Relaxed surfaces of NaHg2InS4 (I-42m)

Miller indices refer to the conventional cell with roughly a = 6.1 Å, c = 11.5 Å. A slab's termination, or an adsorbate's site, needn't be the most stable one. Unless it was free, the lattice is the bulk crystal's, which may come from another functional.

A (001) slab (6 Hg, 3 In, 3 Na and 12 S atoms), relaxed in r2SCAN:
24
Lattice="6.1259 0 0 0 6.1259 0 0 0 31.6489" pbc="T T F"
Hg 0 3.063 8.591
S 1.777 1.565 8.712
S 4.348 4.561 8.712
Na 0 0 10.156
In 3.063 3.063 10.222
S 4.522 1.635 11.627
S 1.604 4.491 11.627
Hg 3.063 0 12.978
Hg 0 3.063 13.069
S 1.446 1.425 14.415
S 4.68 4.701 14.415
In 0 0 15.824
Na 3.063 3.063 15.824
S 4.68 1.425 17.234
S 1.446 4.701 17.234
Hg 0 3.063 18.58
Hg 3.063 0 18.671
S 1.604 1.635 20.022
S 4.522 4.491 20.022
In 3.063 3.063 21.427
Na 0 0 21.492
S 4.348 1.565 22.937
S 1.777 4.561 22.937
Hg 0 3.063 23.058

A (001) slab (6 Hg, 3 In, 3 Na and 12 S atoms), relaxed in r2SCAN with the first 12 atoms held:
24
Lattice="6.1259 0 0 0 6.1259 0 0 0 30.2373" pbc="T T F"
Na 0 0 11.608
In 3.063 3.063 11.608
S 4.497 1.629 13.02
S 1.629 4.497 13.02
Hg 3.063 0 14.413
Hg 0 3.063 14.413
S 1.434 1.434 15.806
S 4.692 4.692 15.806
In 0 0 17.218
Na 3.063 3.063 17.218
S 4.692 1.434 18.629
S 1.434 4.692 18.629
S 5.385 0.74 7.517
S 0.74 5.385 7.517
Hg 3.063 0 8.766
Hg 0 3.063 8.766
S 1.664 1.664 10.175
S 4.462 4.462 10.175
Hg 3.063 0 20.022
Hg 0 3.063 20.022
S 1.707 1.707 21.425
S 4.419 4.419 21.425
Na 0 0 22.371
In 3.063 3.063 23.198
